Relaxed structures: Fm-3m TiN(100) on Cmc21 BaMgF4(010)

8 cells of TiN(100) on 3 of BaMgF4(010), with [001] along [100]; the film is strained by +2.1% and −2.9% in the plane and +0.4% along its normal. The learned potential PET-MAD placed the film on the substrate, for up to three pairs of terminations. DFT then relaxed up to 6 Å on each side of the interface, with the rest of the substrate held and the rest of the film rigid, and the same atoms of each slab alone.

The interface (18 Ba, 72 F, 18 Mg, 48 N and 48 Ti atoms), relaxed in r2SCAN+rVV10:
204
Lattice="4.1085 0 0 0 17.2939 0 0 0 46.08" pbc="T T F"
F 2.054 4.315 6.632
F 2.054 10.079 6.632
F 2.054 15.844 6.632
F 2.054 1.431 7.008
F 2.054 7.196 7.008
F 2.054 12.96 7.008
Ba 4.106 2.891 7.496
Ba 4.106 8.656 7.496
Ba 4.106 14.42 7.496
Mg 2.055 5.606 8.073
Mg 2.055 11.371 8.073
Mg 2.055 17.136 8.073
F 0 5.572 8.244
F 0 11.337 8.244
F 0 17.101 8.244
F 2.054 3.886 9.154
F 2.054 9.651 9.154
F 2.054 15.416 9.154
F 2.054 0.961 9.706
F 2.054 6.726 9.706
F 2.054 12.49 9.706
F 0.001 2.664 10.535
F 0.001 8.429 10.535
F 0.001 14.194 10.535
Mg 2.055 2.69 10.677
Mg 2.055 8.455 10.677
Mg 2.055 14.22 10.677
Ba 0 5.752 11.505
Ba 0 11.516 11.505
Ba 0 17.281 11.505
F 2.054 4.199 11.864
F 2.054 9.963 11.864
F 2.054 15.728 11.864
F 2.054 1.515 12.232
F 2.054 7.279 12.232
F 2.054 13.044 12.232
F 0 4.397 13.754
F 0 10.162 13.754
F 0 15.926 13.754
F 0 1.317 14.122
F 0 7.081 14.122
F 0 12.846 14.122
Ba 2.054 2.869 14.481
Ba 2.054 8.634 14.481
Ba 2.054 14.399 14.481
Mg 0 5.569 15.307
Mg 0 11.334 15.307
Mg 0 17.099 15.307
F 2.054 5.54 15.431
F 2.054 11.304 15.431
F 2.054 17.069 15.431
F 0 3.819 16.236
F 0 9.584 16.236
F 0 15.349 16.236
F 0 0.937 16.872
F 0 6.702 16.872
F 0 12.466 16.872
F 2.054 2.657 17.677
F 2.054 8.422 17.677
F 2.054 14.187 17.677
Mg 0 2.687 17.801
Mg 0 8.452 17.801
Mg 0 14.216 17.801
Ba 2.054 5.752 18.627
Ba 2.054 11.516 18.627
Ba 2.054 17.281 18.627
F 0 4.199 18.986
F 0 9.963 18.986
F 0 15.728 18.986
F 0 1.515 19.354
F 0 7.279 19.354
F 0 13.044 19.354
F 2.054 4.397 20.876
F 2.054 10.162 20.876
F 2.054 15.926 20.876
F 2.054 1.317 21.244
F 2.054 7.081 21.244
F 2.054 12.846 21.244
Ba 4.108 2.869 21.595
Ba 4.108 8.618 21.62
Ba 0 14.395 21.642
Mg 2.053 11.334 22.411
Mg 2.053 17.109 22.439
Mg 2.053 5.572 22.45
F 4.107 5.569 22.599
F 4.107 11.264 22.552
F 4.107 17.095 22.558
F 2.051 3.763 23.285
F 2.054 15.405 23.421
F 2.051 9.639 23.484
F 2.052 12.598 23.841
F 2.051 6.809 23.989
F 2.051 0.891 24.07
F 4.104 2.613 24.752
F 4.107 14.254 24.847
Mg 2.05 2.702 24.926
F 4.104 8.47 24.997
Mg 2.053 14.248 24.997
Mg 2.05 8.48 25.116
Ba 4.107 11.47 25.529
Ba 4.105 -0.001 25.743
Ba 4.103 5.777 25.68
F 2.05 4.354 25.838
F 2.051 10.059 26.199
F 2.049 15.75 26.224
F 2.057 12.85 26.29
F 2.044 1.681 26.564
F 2.045 7.144 26.583
N 4.089 6.63 28.732
N 4.089 10.984 28.715
N 4.088 2.285 28.787
N 2.034 4.455 28.797
N 4.088 15.283 28.782
N 2.033 0.121 28.853
Ti 2.034 2.248 28.88
Ti 2.035 6.699 28.882
N 2.034 8.814 28.858
Ti 2.034 10.938 28.94
N 2.033 13.144 28.899
Ti 2.033 15.297 28.948
Ti 4.088 4.411 28.981
Ti 4.088 8.809 28.971
Ti 4.087 13.157 29.001
Ti 4.087 0.143 29.056
N 2.033 2.307 30.931
N 2.034 6.634 30.923
Ti 4.088 6.622 30.941
N 2.034 10.955 30.945
Ti 2.033 0.149 31.019
N 4.087 0.146 31.002
Ti 4.088 2.311 30.982
Ti 2.034 4.475 30.958
N 4.088 4.468 30.951
Ti 2.034 8.792 30.995
N 4.088 8.797 30.954
Ti 4.088 10.969 30.962
Ti 2.033 13.12 31.008
N 4.087 13.121 30.976
N 2.033 15.285 30.961
Ti 4.087 15.276 30.994
Ti 2.033 2.315 33.047
Ti 4.088 4.473 33.045
Ti 2.034 6.631 33.035
Ti 4.088 8.792 33.044
N 2.033 0.152 33.128
Ti 4.087 0.153 33.071
N 4.088 2.313 33.113
N 2.033 4.472 33.102
N 4.088 6.635 33.096
N 2.033 8.793 33.114
Ti 2.033 10.957 33.053
N 4.088 10.955 33.104
N 2.033 13.119 33.126
Ti 4.087 13.117 33.062
Ti 2.033 15.278 33.065
N 4.087 15.279 33.121
Ti 2.033 0.149 35.233
N 4.088 0.148 35.202
N 2.034 2.31 35.202
Ti 4.087 2.311 35.233
Ti 2.033 4.473 35.233
N 4.088 4.472 35.202
N 2.034 6.634 35.202
Ti 4.087 6.634 35.233
Ti 2.033 8.796 35.233
N 4.088 8.795 35.202
N 2.034 10.957 35.202
Ti 4.087 10.958 35.233
Ti 2.033 13.119 35.233
N 4.088 13.119 35.202
N 2.034 15.28 35.202
Ti 4.087 15.281 35.233
N 2.033 0.147 37.337
Ti 4.086 0.148 37.317
Ti 2.031 2.309 37.317
N 4.087 2.309 37.337
N 2.033 4.471 37.337
Ti 4.086 4.471 37.317
Ti 2.031 6.633 37.317
N 4.087 6.633 37.337
N 2.033 8.794 37.337
Ti 4.086 8.794 37.317
Ti 2.031 10.956 37.317
N 4.087 10.956 37.337
N 2.033 13.118 37.337
Ti 4.086 13.118 37.317
Ti 2.031 15.28 37.317
N 4.087 15.28 37.337
Ti 2.033 0.146 39.322
Ti 4.088 2.308 39.322
Ti 2.033 4.47 39.322
Ti 4.088 6.631 39.322
Ti 2.033 8.793 39.322
Ti 4.088 10.955 39.322
Ti 2.033 13.117 39.322
Ti 4.088 15.278 39.322
N 4.089 0.15 39.513
N 2.034 2.312 39.513
N 4.089 4.474 39.513
N 2.034 6.636 39.513
N 4.089 8.797 39.513
N 2.034 10.959 39.513
N 4.089 13.121 39.513
N 2.034 15.283 39.513

The strained slab of Fm-3m TiN(100) alone (48 N and 48 Ti atoms), relaxed in r2SCAN+rVV10:
96
Lattice="4.1085 0 0 0 17.2939 0 0 0 24" pbc="T T F"
N 2.029 0.157 6.64
N 4.083 2.319 6.64
N 2.029 4.481 6.639
N 4.083 6.642 6.64
N 2.029 8.804 6.64
N 4.083 10.966 6.64
N 2.029 13.128 6.639
N 4.083 15.289 6.64
Ti 4.083 0.157 6.813
Ti 2.029 2.319 6.813
Ti 4.083 4.48 6.813
Ti 2.029 6.642 6.813
Ti 4.083 8.804 6.813
Ti 2.029 10.966 6.813
Ti 4.083 13.127 6.813
Ti 2.029 15.289 6.813
Ti 2.029 0.158 8.832
N 4.083 0.157 8.8
N 2.029 2.32 8.799
Ti 4.083 2.319 8.832
Ti 2.029 4.481 8.832
N 4.083 4.481 8.799
N 2.029 6.643 8.799
Ti 4.083 6.643 8.832
Ti 2.029 8.804 8.831
N 4.083 8.805 8.799
N 2.029 10.966 8.799
Ti 4.083 10.967 8.831
Ti 2.029 13.128 8.832
N 4.083 13.128 8.799
N 2.029 15.29 8.799
Ti 4.083 15.289 8.831
Ti 4.083 0.157 10.894
Ti 2.029 2.319 10.894
Ti 4.083 4.481 10.893
Ti 2.029 6.642 10.893
Ti 4.083 8.804 10.893
Ti 2.029 10.966 10.893
Ti 4.083 13.127 10.893
Ti 2.029 15.289 10.893
N 2.029 0.157 10.96
N 4.083 2.319 10.96
N 2.029 4.481 10.96
N 4.083 6.642 10.96
N 2.029 8.804 10.96
N 4.083 10.966 10.96
N 2.029 13.128 10.96
N 4.083 15.289 10.96
N 4.084 0.158 13.046
N 2.03 2.319 13.046
N 4.084 4.481 13.046
N 2.03 6.643 13.046
N 4.084 8.805 13.046
N 2.03 10.966 13.046
N 4.084 13.128 13.046
N 2.03 15.29 13.046
Ti 2.029 0.158 13.077
Ti 4.083 2.32 13.077
Ti 2.029 4.482 13.077
Ti 4.083 6.643 13.077
Ti 2.029 8.805 13.077
Ti 4.083 10.967 13.077
Ti 2.029 13.129 13.077
Ti 4.083 15.29 13.077
N 2.029 0.157 15.182
Ti 4.081 0.157 15.161
Ti 2.027 2.319 15.161
N 4.083 2.318 15.182
N 2.029 4.48 15.182
Ti 4.081 4.48 15.161
Ti 2.027 6.642 15.161
N 4.083 6.642 15.182
N 2.029 8.804 15.182
Ti 4.081 8.804 15.161
Ti 2.027 10.966 15.161
N 4.083 10.965 15.182
N 2.029 13.127 15.182
Ti 4.081 13.127 15.161
Ti 2.027 15.289 15.161
N 4.083 15.289 15.182
Ti 2.029 0.156 17.167
Ti 4.083 2.317 17.167
Ti 2.029 4.479 17.167
Ti 4.083 6.641 17.167
Ti 2.029 8.803 17.167
Ti 4.083 10.964 17.167
Ti 2.029 13.126 17.167
Ti 4.083 15.288 17.167
N 4.084 0.16 17.357
N 2.03 2.321 17.357
N 4.084 4.483 17.357
N 2.03 6.645 17.357
N 4.084 8.807 17.357
N 2.03 10.968 17.357
N 4.084 13.13 17.357
N 2.03 15.292 17.357
